Relaxed structures: Sn3O4

A uniaxial stress strained Sn3O4 along [001]. Positive strain is tensile. The atoms and the rest of the lattice relaxed, so that the only stress is the imposed one.

Sn3O4 (P21/c), -1.5% uniaxial strain along [001], relaxed in r2SCAN+rVV10 (VASP):
{"group": "P2_1/c", "cell": {"a": 8.156, "b": 4.896, "c": 5.676, "beta": 95.43}, "sites": [["O", "4e", 0.0961, 0.1943, 0.722], ["O", "4e", 0.2323, 0.6769, 0.5071], ["Sn", "2a", 0, 0, 0], ["Sn", "4e", 0.327, 0.0023, 0.7097]]}

Sn3O4 (P21/c), -1.5% uniaxial strain along [001], relaxed in rev-vdW-DF2 (VASP):
{"group": "P2_1/c", "cell": {"a": 8.267, "b": 4.966, "c": 5.735, "beta": 95.53}, "sites": [["O", "4e", 0.0945, 0.1929, 0.721], ["O", "4e", 0.2328, 0.6707, 0.5091], ["Sn", "2a", 0, 0, 0], ["Sn", "4e", 0.3239, 0.0021, 0.7066]]}

Sn3O4 (P21/c), -0.75% uniaxial strain along [001], relaxed in r2SCAN+rVV10 (VASP):
{"group": "P2_1/c", "cell": {"a": 8.141, "b": 4.871, "c": 5.719, "beta": 95.14}, "sites": [["O", "4e", 0.0966, 0.1962, 0.7234], ["O", "4e", 0.2323, 0.6788, 0.5046], ["Sn", "2a", 0, 0, 0], ["Sn", "4e", 0.3275, 0.0022, 0.7093]]}

Sn3O4 (P21/c), -0.75% uniaxial strain along [001], relaxed in rev-vdW-DF2 (VASP):
{"group": "P2_1/c", "cell": {"a": 8.255, "b": 4.941, "c": 5.779, "beta": 95.23}, "sites": [["O", "4e", 0.0952, 0.1951, 0.7228], ["O", "4e", 0.2326, 0.6728, 0.5065], ["Sn", "2a", 0, 0, 0], ["Sn", "4e", 0.3243, 0.0022, 0.7064]]}

Sn3O4 (P21/c), +0.75% uniaxial strain along [001], relaxed in r2SCAN+rVV10 (VASP):
{"group": "P2_1/c", "cell": {"a": 8.112, "b": 4.822, "c": 5.804, "beta": 94.53}, "sites": [["O", "4e", 0.0973, 0.199, 0.7254], ["O", "4e", 0.2324, 0.6816, 0.5005], ["Sn", "2a", 0, 0, 0], ["Sn", "4e", 0.3284, 0.0021, 0.7081]]}

Sn3O4 (P21/c), +0.75% uniaxial strain along [001], relaxed in rev-vdW-DF2 (VASP):
{"group": "P2_1/c", "cell": {"a": 8.23, "b": 4.892, "c": 5.865, "beta": 94.7}, "sites": [["O", "4e", 0.096, 0.1982, 0.7253], ["O", "4e", 0.2325, 0.6759, 0.5026], ["Sn", "2a", 0, 0, 0], ["Sn", "4e", 0.3251, 0.0022, 0.7061]]}

Sn3O4 (P21/c), +1.5% uniaxial strain along [001], relaxed in r2SCAN+rVV10 (VASP):
{"group": "P2_1/c", "cell": {"a": 8.099, "b": 4.798, "c": 5.847, "beta": 94.26}, "sites": [["O", "4e", 0.0974, 0.1999, 0.726], ["O", "4e", 0.2326, 0.6826, 0.4989], ["Sn", "2a", 0, 0, 0], ["Sn", "4e", 0.3287, 0.0019, 0.7077]]}

Sn3O4 (P21/c), +1.5% uniaxial strain along [001], relaxed in rev-vdW-DF2 (VASP):
{"group": "P2_1/c", "cell": {"a": 8.221, "b": 4.868, "c": 5.908, "beta": 94.45}, "sites": [["O", "4e", 0.0962, 0.1993, 0.7262], ["O", "4e", 0.2324, 0.6771, 0.501], ["Sn", "2a", 0, 0, 0], ["Sn", "4e", 0.3253, 0.0021, 0.706]]}

Sn3O4 (P21/c), +1.5% uniaxial strain along [001], other dimensions held, relaxed in r2SCAN+rVV10 (VASP):
{"group": "P2_1/c", "cell": {"a": 8.127, "b": 4.846, "c": 5.849, "beta": 94.9}, "sites": [["O", "4e", 0.0967, 0.2, 0.7273], ["O", "4e", 0.2313, 0.6815, 0.5012], ["Sn", "2a", 0, 0, 0], ["Sn", "4e", 0.3264, 0.0006, 0.7099]]}

Sn3O4 (P21/c), +1.5% uniaxial strain along [001], other dimensions held, relaxed in rev-vdW-DF2 (VASP):
{"group": "P2_1/c", "cell": {"a": 8.244, "b": 4.916, "c": 5.91, "beta": 95.05}, "sites": [["O", "4e", 0.0956, 0.1996, 0.7275], ["O", "4e", 0.2314, 0.6762, 0.503], ["Sn", "2a", 0, 0, 0], ["Sn", "4e", 0.3232, 0.0008, 0.708]]}
